Relaxed structures from a DFT study of Cu on Zn's site at the intrinsic stacking fault on (111) in ZnSe (F-43m)

They can include metastable forms and reference structures, such as a clean host or a free molecule. Learned potentials proposed many of the starting structures, and made any amorphous part.

A guest at one site (CuSe96Zn95, charge -1), relaxed in r2SCAN:
192
Lattice="12.0207 -6.9402 0 0 13.8803 0 0 0 26.1967" pbc="T T T"
Se 6.011 -3.47 2.438
Se 10.024 -3.474 2.434
Se 0 0.001 2.398
Se 4 -0.003 2.434
Se 8.014 0.001 2.44
Se 1.997 3.466 2.434
Se 6.009 3.47 2.438
Se 10.018 3.479 2.434
Se 0 6.942 2.438
Se 4.007 6.941 2.44
Se 8.021 6.937 2.433
Se 2.003 10.419 2.434
Zn 8.023 -4.631 3.238
Zn 6 -1.152 3.241
Zn 10.019 -1.167 3.241
Zn 1.961 -1.132 3.238
Zn 0 2.265 3.238
Zn 3.998 2.309 3.238
Zn 8.022 2.321 3.241
Zn 2.002 5.773 3.241
Zn 6.02 5.788 3.241
Zn 10.059 5.809 3.238
Zn 0 9.265 3.238
Zn 3.999 9.261 3.241
Se 8.016 -4.627 5.707
Se 2.006 -1.158 5.713
Se 6.011 -1.157 5.708
Se 10.018 -1.155 5.708
Se 0 2.317 5.713
Se 4.005 2.313 5.707
Se 8.013 2.314 5.708
Se 2.003 5.785 5.708
Se 6.01 5.783 5.707
Se 10.014 5.782 5.713
Se 0 9.257 5.707
Se 4.008 9.255 5.708
Zn 10.022 -5.786 6.519
Zn 4.005 -2.312 6.521
Zn 8.015 -2.314 6.517
Zn 1.999 1.155 6.519
Zn 6.008 1.157 6.517
Zn 10.018 1.159 6.517
Zn 0 4.625 6.521
Zn 4.006 4.626 6.517
Zn 8.016 4.629 6.521
Zn 2.003 8.099 6.517
Zn 6.012 8.097 6.517
Zn 0 11.573 6.519
Se 10.017 -5.783 8.983
Se 4.009 -2.314 8.984
Se 8.014 -2.313 8.98
Se 2.004 1.158 8.983
Se 6.01 1.157 8.98
Se 10.017 1.158 8.98
Se 0 4.63 8.984
Se 4.006 4.627 8.98
Se 8.012 4.626 8.984
Se 2.004 8.098 8.98
Se 6.011 8.097 8.98
Se 0 11.567 8.983
Zn 6.012 -3.47 9.803
Zn 10.018 -3.469 9.802
Zn 0 0.001 9.803
Zn 4.007 0 9.802
Zn 8.014 0.001 9.801
Zn 2.003 3.471 9.802
Zn 6.009 3.47 9.803
Zn 10.017 3.471 9.802
Zn 0 6.943 9.803
Zn 4.007 6.941 9.801
Zn 8.014 6.94 9.802
Zn 2.004 10.411 9.802
Se 6.011 -3.47 12.266
Se 10.017 -3.469 12.266
Se 0 0.001 12.266
Se 4.007 0.001 12.266
Se 8.014 0.001 12.264
Se 2.004 3.471 12.266
Se 6.009 3.47 12.266
Se 10.017 3.471 12.266
Se 0 6.942 12.266
Se 4.007 6.941 12.264
Se 8.013 6.941 12.266
Se 2.004 10.411 12.266
Zn 10.017 -5.783 13.093
Zn 4.007 -2.313 13.092
Zn 8.014 -2.312 13.094
Zn 2.003 1.157 13.093
Zn 6.01 1.157 13.094
Zn 10.017 1.157 13.094
Zn 0 4.628 13.092
Zn 4.006 4.628 13.094
Zn 8.013 4.627 13.092
Zn 2.004 8.098 13.094
Zn 6.01 8.097 13.094
Zn 0 11.568 13.093
Se 4.006 -2.312 15.549
Se 0 4.627 15.55
Se 8.014 4.628 15.549
Se 10.017 -5.783 15.55
Se 8.014 -2.313 15.551
Se 2.003 1.157 15.55
Se 6.01 1.157 15.551
Se 10.017 1.157 15.551
Se 4.007 4.628 15.551
Se 2.004 8.097 15.551
Se 6.01 8.097 15.551
Se 0 11.568 15.55
Zn 6.009 -3.469 16.377
Zn 10.018 -3.47 16.379
Zn 0 0.001 16.38
Zn 4.006 0.001 16.379
Zn 8.014 0.001 16.379
Zn 2.003 3.47 16.379
Zn 6.012 3.471 16.377
Zn 10.017 3.471 16.379
Zn 0 6.939 16.377
Zn 4.007 6.941 16.379
Zn 8.014 6.941 16.379
Zn 2.003 10.411 16.379
Se 6.008 -3.468 18.824
Se 10.018 -3.471 18.825
Se 0 0.001 18.826
Se 4.005 0.001 18.825
Se 8.014 0.001 18.827
Se 2.003 3.469 18.825
Se 6.013 3.472 18.824
Se 10.018 3.472 18.825
Se 0 6.938 18.824
Se 4.007 6.941 18.827
Se 8.016 6.941 18.825
Se 2.002 10.413 18.825
Zn 8.012 -4.625 19.653
Zn 2.001 -1.155 19.664
Zn 6.008 -1.155 19.654
Zn 10.017 -1.159 19.654
Zn 0 2.312 19.664
Zn 4.009 2.315 19.653
Zn 8.016 2.316 19.654
Zn 2.003 5.781 19.654
Zn 6.013 5.786 19.654
Zn 10.019 5.785 19.665
Zn 0 9.252 19.653
Zn 4.004 9.256 19.654
Se 8.012 -4.625 22.093
Se 1.996 -1.152 22.103
Se 6.006 -1.153 22.099
Se 10.017 -1.161 22.099
Se 0 2.305 22.103
Se 4.009 2.315 22.093
Se 8.018 2.317 22.099
Se 2.003 5.779 22.099
Se 6.015 5.787 22.099
Se 10.025 5.789 22.103
Se 0 9.252 22.093
Se 4.002 9.257 22.099
Zn 3.994 -2.305 22.927
Zn 8.008 -2.315 22.922
Zn 6.011 1.164 22.922
Zn 10.022 1.154 22.922
Zn 0 4.613 22.927
Zn 4.013 4.625 22.922
Zn 8.026 4.635 22.927
Zn 1.998 8.094 22.922
Zn 6.01 8.104 22.922
Zn 10.011 -5.779 22.968
Zn 2.009 1.16 22.968
Zn 0 11.561 22.968
Se 10.053 -5.804 25.381
Se 3.996 -2.307 25.373
Se 8.01 -2.311 25.369
Se 1.968 1.137 25.382
Se 6.013 1.16 25.369
Se 10.018 1.153 25.369
Se 0 4.615 25.373
Se 4.01 4.629 25.369
Se 8.024 4.633 25.373
Se 2.003 8.094 25.369
Se 6.007 8.1 25.369
Se 0 11.609 25.381
Zn 5.999 -3.463 26.173
Zn 10.01 -3.517 26.16
Cu 0 0 26.184
Zn 3.97 0.03 26.16
Zn 8.014 0.001 26.177
Zn 2.01 3.424 26.16
Zn 6.021 3.477 26.173
Zn 10.061 3.488 26.16
Zn 0 6.928 26.173
Zn 4.007 6.941 26.177
Zn 8.051 6.97 26.16
Zn 1.959 10.429 26.16
